Relaxed surfaces of Sr2ZnTeO6 (I4/m)

Miller indices refer to the conventional cell with roughly a = 5.6 Å, c = 8.1 Å. A slab's termination, or an adsorbate's site, needn't be the most stable one. Unless it was free, the lattice is the bulk crystal's, which may come from another functional.

A (101) slab (36 O, 12 Sr, 6 Te and 6 Zn atoms), relaxed in r2SCAN:
60
Lattice="5.646 0 0 -0.142 9.6957 0 0 0 29.1678" pbc="T T F"
Zn 0.155 9.452 8.387
O 1.962 9.113 8.5
O 4.5 8.224 8.787
O 1.456 3.719 8.918
Sr 0.081 6.067 8.901
O 5.431 1.451 8.992
Sr 2.944 1.774 9.01
O 4.365 3.965 9.024
O 2.546 6.388 8.96
Te 2.865 7.984 9.854
Te 0.07 3.112 10.01
O 3.114 9.615 10.857
Sr 2.885 4.763 11.024
O 1.28 7.624 10.952
O 1.355 2.163 11.114
O 0.3 4.714 11.114
O 4.329 2.526 11.237
O 3.989 7.078 11.167
Sr -0.082 9.656 11.358
Zn 0.023 6.394 12.236
Zn 2.916 1.547 12.322
O 1.59 0.431 13.417
Sr 0.086 3.198 13.444
O 4.338 5.302 13.441
Sr 2.831 7.952 13.383
O 4.522 0.839 13.475
O 1.63 5.711 13.453
O 5.405 8.021 13.537
O 2.645 3.155 13.567
Te 2.894 4.767 14.584
Te 0 9.615 14.584
O 0.383 1.514 15.63
O 3.143 6.38 15.6
O 4.158 3.823 15.715
O 1.45 4.232 15.727
Sr 0.056 6.337 15.724
O 1.266 8.696 15.693
Sr 2.957 1.583 15.785
O 4.198 9.103 15.751
Zn 2.872 7.987 16.845
Zn 0.119 3.14 16.931
Sr 0.082 9.574 17.81
O 1.459 7.008 17.931
O 1.799 2.456 18
Sr 2.903 4.771 18.144
O 5.488 4.82 18.054
O 4.433 7.371 18.054
O 4.508 1.911 18.216
O 2.532 9.616 18.311
Te 0.072 6.423 19.157
Te 2.923 1.55 19.314
O 1.423 5.569 20.143
O 3.242 3.147 20.208
O 4.332 5.816 20.25
Sr 2.844 7.761 20.157
O 0.357 8.084 20.176
Sr 0.061 3.467 20.267
O 1.288 1.31 20.381
O 3.826 0.421 20.668
Zn 5.633 0.083 20.78

A (332) slab (54 O, 18 Sr, 9 Te and 9 Zn atoms), relaxed in r2SCAN with the first 34 atoms held:
90
Lattice="7.8835 0 0 0 12.7511 0 0 0 26.588" pbc="T T F"
O 3.617 7.102 11.349
O 0 0.614 11.391
O 3.942 0.793 11.449
O 0.325 7.056 11.49
O 2.045 2.726 11.736
Zn 0 2.626 12.044
Te 3.942 2.626 12.044
Sr 1.971 9.001 12.044
Sr 5.913 9.001 12.044
O 5.839 2.525 12.353
O 3.942 4.458 12.64
O 7.559 10.946 12.599
O 0 4.637 12.698
O 4.266 10.9 12.74
O 5.987 6.57 12.985
Sr 1.971 0.094 13.294
Sr 5.913 0.094 13.294
Te 0 6.47 13.294
Zn 3.942 6.47 13.294
O 1.897 6.37 13.603
O 3.617 2.039 13.848
O 0 8.303 13.89
O 3.942 8.481 13.948
O 0.325 1.994 13.989
O 2.045 10.414 14.235
Sr 1.971 3.939 14.544
Sr 5.913 3.939 14.544
Zn 0 10.314 14.544
Te 3.942 10.314 14.544
O 5.839 10.214 14.852
O 7.559 5.883 15.098
O 3.942 12.147 15.139
O 4.266 5.838 15.239
O 0 12.326 15.197
O 0.008 2.026 7.811
O 4.055 8.654 7.851
O 5.916 3.828 8.07
Te 7.827 3.784 8.415
O 1.943 3.703 8.527
Zn 3.962 4.127 8.452
Sr 2.139 10.358 8.572
Sr 5.67 10.36 8.553
O 3.826 12.135 8.825
O 0.013 5.621 8.873
O 0.199 12.085 8.96
O 3.846 5.914 9.057
O 1.94 7.988 9.401
Sr 1.975 1.223 9.479
Sr 5.927 1.269 9.505
Te 3.886 7.753 9.501
Zn 7.871 7.609 9.616
O 5.848 7.679 9.777
O 7.747 9.7 10.131
O 4.26 3.146 10.187
O 7.551 3.302 10.199
O 3.965 9.533 10.32
O 5.964 11.701 10.593
Sr 1.967 5.189 10.781
Sr 5.862 5.247 10.776
Te 7.85 11.534 10.785
Zn 3.926 11.617 10.778
O 1.866 11.393 11.021
O 6.018 1.547 15.567
Zn 3.957 1.323 15.81
Te 0.033 1.406 15.803
Sr 2.022 7.692 15.812
Sr 5.916 7.751 15.807
O 1.919 1.239 15.995
O 3.918 3.407 16.268
O 0.332 9.638 16.389
O 3.623 9.794 16.401
O 0.137 3.239 16.457
O 2.036 5.261 16.811
Zn 0.012 5.331 16.972
Te 3.997 5.187 17.087
Sr 1.956 11.671 17.083
Sr 5.909 11.716 17.109
O 5.943 4.951 17.187
O 4.038 7.026 17.531
O 7.685 0.855 17.628
O 7.871 7.318 17.715
O 4.058 0.804 17.763
Sr 2.214 2.579 18.035
Sr 5.745 2.582 18.016
Zn 3.922 8.813 18.136
O 5.941 9.237 18.061
Te 0.057 9.156 18.173
O 1.967 9.111 18.518
O 3.828 4.286 18.737
O 7.875 10.914 18.777

A (112) slab (24 O, 8 Sr, 4 Te and 4 Zn atoms), relaxed in r2SCAN with the first 16 atoms held:
40
Lattice="5.646 0 0 0 7.8835 0 0 0 26.5825" pbc="T T F"
O 0.227 5.839 11.648
Zn 0 0 11.88
Sr 2.823 1.971 11.88
Te 0 3.942 11.88
Sr 2.823 5.913 11.88
O 5.419 2.045 12.113
O 1.38 3.942 13.226
O 4.322 4.266 13.238
O 4.218 7.559 13.344
O 1.514 0 13.357
O 3.121 1.897 14.47
Te 2.894 0 14.702
Sr 0.071 1.971 14.702
Zn 2.894 3.942 14.702
Sr 0.071 5.913 14.702
O 2.667 5.987 14.935
O 4.227 7.722 7.839
O 1.306 0.032 7.852
Te 2.779 0.019 8.97
Sr 5.57 1.724 9.032
O 3 2.024 8.954
Sr 5.629 6.15 9.098
O 2.584 5.871 9.227
Zn 2.767 3.928 9.294
O 1.474 0.225 10.455
O 1.242 3.57 10.468
O 4.28 3.988 10.536
O 4.104 7.866 10.456
O 4.26 7.837 16.046
O 1.652 0.372 16.114
O 1.42 3.716 16.127
O 4.436 3.959 16.127
Zn 0.127 0.013 17.288
O 0.31 5.955 17.356
Sr 2.911 5.675 17.484
O 5.54 1.918 17.628
Sr 2.97 2.217 17.55
Te 0.115 3.923 17.613
O 1.588 3.91 18.73
O 4.313 4.103 18.744

A (105) slab (84 O, 28 Sr, 14 Te and 14 Zn atoms), relaxed in r2SCAN with the first 58 atoms held:
140
Lattice="11.149 0 0 -2.7873 14.5106 0 0 0 26.2701" pbc="T T F"
O 4.463 2.635 11.145
O 10.037 2.635 11.145
Sr 0 9.72 11.194
Sr 5.575 9.72 11.194
O 1.571 2.194 11.272
O 7.145 2.194 11.272
O 2.787 9.746 11.284
O 8.362 9.746 11.284
Te 0 1.126 11.582
Te 5.575 1.126 11.582
O 4.004 0.058 11.892
O 9.578 0.058 11.892
O 0 7.017 11.88
O 5.575 7.017 11.88
Sr 2.787 7.043 11.97
Sr 8.362 7.043 11.97
O -1.675 14.128 12.02
O 3.899 14.128 12.02
Zn 0 12.96 12.359
Zn 5.575 12.96 12.359
Sr 0 4.366 12.747
Sr 5.575 4.366 12.747
O 1.675 11.792 12.697
O 7.25 11.792 12.697
O 2.787 4.392 12.837
O 8.362 4.392 12.837
O -1.216 11.351 12.825
O 4.358 11.351 12.825
Te 2.787 10.283 13.135
Te 8.362 10.283 13.135
O 0 1.663 13.433
O 5.575 1.663 13.433
O 1.216 9.215 13.445
O 6.791 9.215 13.445
Sr 2.787 1.689 13.523
Sr 8.362 1.689 13.523
O -1.675 8.774 13.573
O 3.899 8.774 13.573
Zn 0 7.606 13.911
Zn 5.575 7.606 13.911
O 1.675 6.438 14.25
O 7.25 6.438 14.25
Sr 2.787 13.523 14.3
Sr 8.362 13.523 14.3
O 4.358 5.997 14.378
O 9.933 5.997 14.378
O 0 13.549 14.39
O 5.575 13.549 14.39
Te 2.787 4.929 14.688
Te 8.362 4.929 14.688
O 1.216 3.861 14.998
O 6.791 3.861 14.998
O 2.787 10.82 14.986
O 8.362 10.82 14.986
O 3.899 3.42 15.126
O 9.474 3.42 15.126
Sr 0 10.846 15.076
Sr 5.575 10.846 15.076
O -0.893 12.029 6.761
O 6.767 12.271 7.134
Zn 8.463 11.588 7.216
O 5.539 5.721 8.236
O -0.049 5.752 8.228
O 1.05 13.245 8.25
O 4.571 13.287 8.283
Sr 8.338 5.639 8.354
Sr 2.77 5.672 8.371
Te -0.042 11.77 8.445
Te 5.55 11.73 8.519
O 2.73 3.235 8.782
O 8.314 3.228 8.777
O 6.657 10.206 8.816
O 1.117 10.374 8.784
O 3.983 10.732 8.829
O -1.778 10.82 8.794
Sr 5.656 3.281 9.045
Sr 0.073 3.294 9.055
Zn 2.804 9.181 9.347
Zn 8.298 9.14 9.365
Sr 8.359 0.741 9.583
Sr 2.894 0.802 9.587
O 4.365 7.926 9.612
O -1.205 7.987 9.618
O 0.007 0.6 9.712
O 5.569 0.684 9.721
O 7.182 7.508 9.673
O 1.584 7.582 9.655
Te -0.017 6.526 9.984
Te 5.561 6.493 9.994
Sr 2.744 12.63 10.117
O -0.247 12.287 10.286
O 5.913 12.279 10.301
O 4.047 5.378 10.447
O 9.619 5.401 10.432
O 6.736 5.029 10.513
O 1.171 5.066 10.492
Sr 8.383 12.45 10.601
Zn 2.798 3.765 10.749
Zn 8.371 3.753 10.741
Zn -0.009 2.302 15.529
Zn 5.564 2.29 15.521
Sr 8.341 8.116 15.669
O 4.314 0.677 15.823
O 9.891 0.654 15.838
O 1.626 1.026 15.757
O 7.191 0.988 15.778
O -0.338 8.287 15.969
O 5.822 8.279 15.984
Sr 2.831 7.936 16.153
Te 5.592 14.039 16.286
Te 0.013 14.073 16.276
O 2.793 5.371 16.55
O 8.355 5.455 16.558
O 3.99 12.983 16.615
O -1.607 13.057 16.597
Sr 0.002 5.314 16.687
Sr 5.468 5.253 16.683
O 1.21 12.64 16.658
O 6.779 12.579 16.652
Zn 2.771 11.385 16.923
Zn 8.425 11.426 16.905
Sr 2.706 2.774 17.225
Sr 8.288 2.761 17.215
O 1.592 9.833 17.441
O 0.048 2.827 17.493
O 5.632 2.82 17.488
O 7.352 9.746 17.476
O 4.458 10.192 17.486
O -1.082 10.359 17.455
Te 0.024 8.836 17.751
Te 5.616 8.796 17.826
Sr 0.024 0.416 17.916
Sr 5.592 0.383 17.899
O 2.823 0.334 18.034
O 8.41 0.303 18.042
O 1.003 7.279 17.987
O 4.525 7.321 18.02
O -1.193 8.295 19.136
Zn 8.26 8.977 19.054
O 6.467 8.537 19.509

A (116) slab (54 O, 18 Sr, 9 Te and 9 Zn atoms), relaxed in r2SCAN with the first 34 atoms held:
90
Lattice="7.8835 0 0 0 12.4971 0 0 0 26.8269" pbc="T T F"
O 3.942 0.623 11.412
O 4.266 6.832 11.525
O 7.559 6.972 11.477
O 0 0.684 11.59
O 2.045 5.345 12.033
Zn 0 5.037 12.138
Te 3.942 5.037 12.138
Sr 1.971 11.286 12.138
Sr 5.913 11.286 12.138
O 5.839 4.73 12.243
O 0 9.391 12.687
O 0.325 3.102 12.8
O 3.617 3.242 12.752
O 3.942 9.451 12.865
O 5.987 1.615 13.308
Te 0 1.307 13.413
Zn 3.942 1.307 13.413
Sr 1.971 7.556 13.413
Sr 5.913 7.556 13.413
O 1.897 1 13.518
O 3.942 5.661 13.962
O 7.559 12.01 14.027
O 0 5.721 14.14
O 4.266 11.87 14.075
O 2.045 10.382 14.583
Sr 1.971 3.826 14.688
Sr 5.913 3.826 14.688
Zn 0 10.075 14.688
Te 3.942 10.075 14.688
O 5.839 9.767 14.793
O 0 1.931 15.237
O 0.325 8.14 15.35
O 3.617 8.28 15.302
O 3.942 1.992 15.415
O 0.097 5.56 7.78
O 3.914 11.527 7.901
O 5.894 4.009 8.335
O 1.953 3.753 8.45
Te 7.857 3.832 8.438
Zn 3.947 3.52 8.477
Sr 2.157 9.866 8.623
Sr 5.692 9.896 8.567
O 7.711 1.995 8.828
O 3.943 8.109 8.87
O 7.821 8.2 9.023
O 4.177 1.751 9.062
Sr 5.892 6.347 9.53
O 1.995 0.105 9.604
Sr 1.973 6.29 9.561
Te 3.93 12.451 9.552
Zn 7.874 0.09 9.671
O 5.894 12.191 9.695
O 7.858 4.307 10.242
O 0.264 10.576 10.198
O 3.932 4.487 10.268
O 3.748 10.691 10.376
Sr 1.994 2.448 10.838
Zn 3.944 8.681 10.834
Sr 5.889 2.48 10.857
O 1.872 8.504 10.924
Te 7.859 8.771 10.861
O 5.975 9.05 10.85
O 6.011 6.608 15.903
Sr 1.995 0.134 15.97
Sr 5.889 0.167 15.989
O 1.908 6.062 15.976
Te 0.025 6.341 15.966
Zn 3.939 6.431 15.993
O 4.136 4.421 16.451
O 7.62 4.536 16.628
O 3.951 10.625 16.559
O 0.025 10.805 16.584
O 1.99 2.921 17.132
Zn 0.01 2.525 17.156
O 5.889 2.51 17.223
Te 3.953 2.661 17.274
Sr 1.991 8.765 17.297
Sr 5.911 8.822 17.266
O 3.707 0.864 17.765
O 0.063 6.912 17.804
O 0.172 0.62 17.999
O 3.941 7.003 17.957
Sr 5.726 5.246 18.204
Sr 2.192 5.216 18.26
Te 0.026 11.28 18.389
O 5.931 11.359 18.377
Zn 3.937 11.592 18.35
O 1.99 11.103 18.492
O 3.97 3.585 18.926
O 7.786 9.552 19.047

A (111) slab (36 O, 12 Sr, 6 Te and 6 Zn atoms), relaxed in r2SCAN with the first 23 atoms held:
60
Lattice="7.8835 0 0 -3.9418 8.9942 0 0 0 26.8073" pbc="T T F"
O 4.266 0.831 11.243
O -2.045 5.219 11.468
O 3.942 7.093 12.021
Sr 1.971 2.68 12.062
Sr 5.913 2.68 12.062
O 0 7.262 12.104
O 2.045 0.142 12.656
Zn 0 0 12.948
Te 3.942 0 12.948
O 3.617 4.529 12.882
O 0.325 4.465 13.015
O 1.897 8.852 13.24
O 3.942 1.732 13.793
Sr -1.971 6.314 13.834
Sr 1.971 6.314 13.834
O 0 1.901 13.875
O 5.987 3.776 14.428
Te 0 3.633 14.72
Zn 3.942 3.633 14.72
O -0.325 8.163 14.653
O 4.266 8.098 14.786
O 1.897 3.491 15.011
O 0 5.366 15.564
O 0.12 2.918 7.833
O 7.808 0.007 8.639
Sr -1.779 4.499 8.815
Sr 1.705 4.546 8.776
O 5.843 1.976 9.235
Te -0.038 1.74 9.307
O -0.111 6.193 9.289
O 4.193 6.154 9.457
O 1.993 1.62 9.553
Zn 3.932 1.84 9.599
Sr -2.074 8.048 10.197
O 3.847 3.668 10.296
Sr 2.063 8.052 10.262
O 0.035 3.401 10.381
O 2.045 5.556 10.981
O -0.266 0.907 11.094
Te 3.934 5.381 11.19
Zn -0.009 5.472 11.161
O 3.941 5.524 15.541
Sr 1.964 0.905 15.616
Sr 5.945 0.876 15.625
O 2.01 7.301 16.223
Zn -0.004 7.347 16.414
O 4.172 2.749 16.505
O -0.326 2.881 16.491
Te 3.978 7.23 16.525
O -1.956 7.017 16.642
O 0.031 0.021 17.153
Sr 2.146 4.561 17.306
O 3.934 0.211 17.421
Sr 5.727 4.604 17.365
Zn -0.022 1.662 18.077
O 1.982 2.029 18.061
O 3.786 6.225 18.078
Te 3.979 1.932 18.193
O 5.898 1.876 18.438
O 3.906 3.556 19.077

A (231) slab (42 O, 14 Sr, 7 Te and 7 Zn atoms), relaxed in r2SCAN with the first 24 atoms held:
70
Lattice="5.646 0 0 2.468 14.6507 0 0 0 25.7315" pbc="T T F"
O 4.266 2.356 11.216
Sr 5.433 9.745 11.198
O 2.383 9.541 11.332
Te 5.646 1.061 11.578
O 5.731 7.231 11.824
O 3.848 14.415 11.94
Sr 2.681 7.027 11.957
Zn 5.362 12.993 12.337
O 6.79 14.491 12.256
O 3.934 11.496 12.418
Sr 5.575 4.309 12.717
O 6.876 11.571 12.734
O 2.525 4.105 12.85
Te 2.61 10.275 13.096
O 5.873 1.795 13.342
Sr 2.823 1.591 13.476
O 3.99 8.979 13.458
O 6.932 9.054 13.774
O 4.076 6.06 13.937
Zn 5.504 7.557 13.855
Sr 2.539 13.523 14.235
O 1.372 6.135 14.253
O 5.135 13.319 14.369
Te 2.752 4.839 14.615
O 0.703 1.338 7.63
O 6.487 13.268 7.755
Zn 2.43 14.332 7.809
O 5.394 5.729 8.29
O 3.932 13.135 8.303
Sr 2.799 5.772 8.445
Te 5.399 11.998 8.668
O 2.987 3.376 8.826
Sr 5.56 3.26 8.927
O 6.811 10.755 8.93
Sr 2.658 0.874 9.216
O 4.111 10.655 9.184
O 1.367 7.697 9.425
Zn 2.629 9.257 9.351
O 4.131 7.815 9.717
O 5.328 0.293 9.827
Te 5.559 6.547 9.999
O 5.62 12.676 10.381
O 1.261 5.228 10.486
Sr 2.57 12.497 10.462
O 4.194 5.33 10.705
Zn 2.793 3.743 10.754
O 1.302 2.271 10.884
Sr 5.445 10.867 14.915
O 2.853 10.989 14.855
O 4.127 3.531 14.96
O 1.446 3.613 15.286
Zn 5.659 2.157 15.394
O 4.235 0.549 15.563
Sr 2.714 7.992 15.618
O 1.542 0.698 15.745
O 5.339 7.857 15.943
Te 5.318 13.978 16.204
O 2.964 5.52 16.409
O 6.677 12.637 16.494
Sr 5.566 5.161 16.595
Zn 2.607 11.328 16.8
O 3.828 12.884 16.793
Sr 2.937 2.55 17.061
O 6.998 9.739 17.096
O 3.948 9.774 17.272
O 5.446 2.601 17.357
Te 5.496 8.714 17.617
Sr 5.627 0.2 17.751
O 3.032 0.154 17.919
O 5.789 7.106 18.493
